Relaxed structures: La3CuGe3

Biaxial strain was applied to La3CuGe3 in the (001) plane. Positive strain is tensile. Indices refer to the conventional cell of the ordered crystal (Imm2). The atoms and the rest of the lattice relaxed, so that the only stress is the imposed one.

La3CuGe3 (Imm2), relaxed in r2SCAN:
{"group": "Imm2", "cell": {"a": 4.191, "b": 4.469, "c": 18.685}, "sites": [["Cu", "2b", 0, 0.5, 0.7468], ["Ge", "2a", 0, 0, 0.1796], ["Ge", "2a", 0, 0, 0.4601], ["Ge", "2b", 0, 0.5, 0.8731], ["La", "2a", 0, 0, 0.6347], ["La", "2a", 0, 0, 0.9985], ["La", "2b", 0, 0.5, 0.3173]]}

La3CuGe3 (Imm2), relaxed in PBEsol:
{"group": "Imm2", "cell": {"a": 4.14, "b": 4.385, "c": 18.507}, "sites": [["Cu", "2b", 0, 0.5, 0.7469], ["Ge", "2a", 0, 0, 0.1797], ["Ge", "2a", 0, 0, 0.4594], ["Ge", "2b", 0, 0.5, 0.8736], ["La", "2a", 0, 0, 0.6337], ["La", "2a", 0, 0, 0.9998], ["La", "2b", 0, 0.5, 0.3172]]}

La3CuGe3 (Imm2), relaxed in HISS:
{"group": "Imm2", "cell": {"a": 4.181, "b": 4.466, "c": 18.718}, "sites": [["Cu", "2b", 0, 0.5, 0.7475], ["Ge", "2a", 0, 0, 0.1792], ["Ge", "2a", 0, 0, 0.4593], ["Ge", "2b", 0, 0.5, 0.874], ["La", "2a", 0, 0, 0.6344], ["La", "2a", 0, 0, 0.998], ["La", "2b", 0, 0.5, 0.318]]}

La3CuGe3 (Imm2), relaxed in HSE06:
{"group": "Imm2", "cell": {"a": 4.188, "b": 4.459, "c": 18.746}, "sites": [["Cu", "2b", 0, 0.5, 0.7472], ["Ge", "2a", 0, 0, 0.179], ["Ge", "2a", 0, 0, 0.4598], ["Ge", "2b", 0, 0.5, 0.8738], ["La", "2a", 0, 0, 0.6345], ["La", "2a", 0, 0, 0.9981], ["La", "2b", 0, 0.5, 0.3179]]}

La3CuGe3 (Imm2), -1% biaxial strain in the (001) plane, relaxed in r2SCAN:
{"group": "Imm2", "cell": {"a": 4.149, "b": 4.424, "c": 18.801}, "sites": [["Cu", "2b", 0, 0.5, 0.7474], ["Ge", "2a", 0, 0, 0.1802], ["Ge", "2a", 0, 0, 0.4594], ["Ge", "2b", 0, 0.5, 0.8732], ["La", "2a", 0, 0, 0.634], ["La", "2a", 0, 0, 0.9989], ["La", "2b", 0, 0.5, 0.3172]]}

La3CuGe3 (Imm2), -1% biaxial strain in the (001) plane, relaxed in PBEsol:
{"group": "Imm2", "cell": {"a": 4.099, "b": 4.342, "c": 18.625}, "sites": [["Cu", "2b", 0, 0.5, 0.7475], ["Ge", "2a", 0, 0, 0.1801], ["Ge", "2a", 0, 0, 0.4588], ["Ge", "2b", 0, 0.5, 0.8737], ["La", "2a", 0, 0, 0.0004], ["La", "2a", 0, 0, 0.6328], ["La", "2b", 0, 0.5, 0.317]]}

La3CuGe3 (Imm2), -1% biaxial strain in the (001) plane, relaxed in HISS:
{"group": "Imm2", "cell": {"a": 4.139, "b": 4.421, "c": 18.83}, "sites": [["Cu", "2b", 0, 0.5, 0.748], ["Ge", "2a", 0, 0, 0.1799], ["Ge", "2a", 0, 0, 0.4585], ["Ge", "2b", 0, 0.5, 0.874], ["La", "2a", 0, 0, 0.6337], ["La", "2a", 0, 0, 0.9984], ["La", "2b", 0, 0.5, 0.3179]]}

La3CuGe3 (Imm2), -2% biaxial strain in the (001) plane, relaxed in r2SCAN:
{"group": "Imm2", "cell": {"a": 4.107, "b": 4.379, "c": 18.92}, "sites": [["Cu", "2b", 0, 0.5, 0.748], ["Ge", "2a", 0, 0, 0.1808], ["Ge", "2a", 0, 0, 0.4586], ["Ge", "2b", 0, 0.5, 0.8733], ["La", "2a", 0, 0, 0.6332], ["La", "2a", 0, 0, 0.9994], ["La", "2b", 0, 0.5, 0.317]]}

La3CuGe3 (Imm2), -2% biaxial strain in the (001) plane, relaxed in PBEsol:
{"group": "Imm2", "cell": {"a": 4.057, "b": 4.298, "c": 18.742}, "sites": [["Cu", "2b", 0, 0.5, 0.7482], ["Ge", "2a", 0, 0, 0.1806], ["Ge", "2a", 0, 0, 0.4581], ["Ge", "2b", 0, 0.5, 0.8739], ["La", "2a", 0, 0, 0.001], ["La", "2a", 0, 0, 0.6318], ["La", "2b", 0, 0.5, 0.3167]]}

La3CuGe3 (Imm2), -2% biaxial strain in the (001) plane, relaxed in HISS:
{"group": "Imm2", "cell": {"a": 4.097, "b": 4.376, "c": 18.94}, "sites": [["Cu", "2b", 0, 0.5, 0.7485], ["Ge", "2a", 0, 0, 0.1806], ["Ge", "2a", 0, 0, 0.4577], ["Ge", "2b", 0, 0.5, 0.874], ["La", "2a", 0, 0, 0.633], ["La", "2a", 0, 0, 0.9987], ["La", "2b", 0, 0.5, 0.3178]]}

La3CuGe3 (Imm2), -3% biaxial strain in the (001) plane, relaxed in r2SCAN:
{"group": "Imm2", "cell": {"a": 4.066, "b": 4.334, "c": 19.04}, "sites": [["Cu", "2b", 0, 0.5, 0.7486], ["Ge", "2a", 0, 0, 0.1814], ["Ge", "2a", 0, 0, 0.4577], ["Ge", "2b", 0, 0.5, 0.8735], ["La", "2a", 0, 0, 0.6323], ["La", "2a", 0, 0, 0], ["La", "2b", 0, 0.5, 0.3168]]}

La3CuGe3 (Imm2), -3% biaxial strain in the (001) plane, relaxed in PBEsol:
{"group": "Imm2", "cell": {"a": 4.016, "b": 4.254, "c": 18.86}, "sites": [["Cu", "2b", 0, 0.5, 0.7488], ["Ge", "2a", 0, 0, 0.1809], ["Ge", "2a", 0, 0, 0.4575], ["Ge", "2b", 0, 0.5, 0.8741], ["La", "2a", 0, 0, 0.0017], ["La", "2a", 0, 0, 0.6308], ["La", "2b", 0, 0.5, 0.3165]]}

La3CuGe3 (Imm2), -3% biaxial strain in the (001) plane, relaxed in HISS:
{"group": "Imm2", "cell": {"a": 4.055, "b": 4.332, "c": 19.051}, "sites": [["Cu", "2b", 0, 0.5, 0.7491], ["Ge", "2a", 0, 0, 0.1811], ["Ge", "2a", 0, 0, 0.4569], ["Ge", "2b", 0, 0.5, 0.8741], ["La", "2a", 0, 0, 0.6323], ["La", "2a", 0, 0, 0.9991], ["La", "2b", 0, 0.5, 0.3176]]}

La3CuGe3 (Imm2), -3% biaxial strain in the (001) plane, relaxed in HSE06:
{"group": "Imm2", "cell": {"a": 4.062, "b": 4.326, "c": 19.081}, "sites": [["Cu", "2b", 0, 0.5, 0.7489], ["Ge", "2a", 0, 0, 0.1808], ["Ge", "2a", 0, 0, 0.4577], ["Ge", "2b", 0, 0.5, 0.8739], ["La", "2a", 0, 0, 0.6323], ["La", "2a", 0, 0, 0.9993], ["La", "2b", 0, 0.5, 0.3175]]}

La3CuGe3 (Imm2), -3% biaxial strain in the (001) plane, other dimensions held, relaxed in r2SCAN:
{"group": "Imm2", "cell": {"a": 4.066, "b": 4.334, "c": 18.685}, "sites": [["Cu", "2b", 0, 0.5, 0.748], ["Ge", "2a", 0, 0, 0.1804], ["Ge", "2a", 0, 0, 0.4584], ["Ge", "2b", 0, 0.5, 0.8738], ["La", "2a", 0, 0, 0.001], ["La", "2a", 0, 0, 0.6319], ["La", "2b", 0, 0.5, 0.3167]]}

La3CuGe3 (Imm2), -3% biaxial strain in the (001) plane, other dimensions held, relaxed in PBEsol:
{"group": "Imm2", "cell": {"a": 4.016, "b": 4.254, "c": 18.507}, "sites": [["Cu", "2b", 0, 0.5, 0.7481], ["Ge", "2a", 0, 0, 0.18], ["Ge", "2a", 0, 0, 0.4581], ["Ge", "2b", 0, 0.5, 0.8743], ["La", "2a", 0, 0, 0.0026], ["La", "2a", 0, 0, 0.6306], ["La", "2b", 0, 0.5, 0.3165]]}

La3CuGe3 (Imm2), -3% biaxial strain in the (001) plane, other dimensions held, relaxed in HISS:
{"group": "Imm2", "cell": {"a": 4.055, "b": 4.332, "c": 18.717}, "sites": [["Cu", "2b", 0, 0.5, 0.7486], ["Ge", "2a", 0, 0, 0.1802], ["Ge", "2a", 0, 0, 0.4577], ["Ge", "2b", 0, 0.5, 0.8744], ["La", "2a", 0, 0, 0.0002], ["La", "2a", 0, 0, 0.6319], ["La", "2b", 0, 0.5, 0.3175]]}
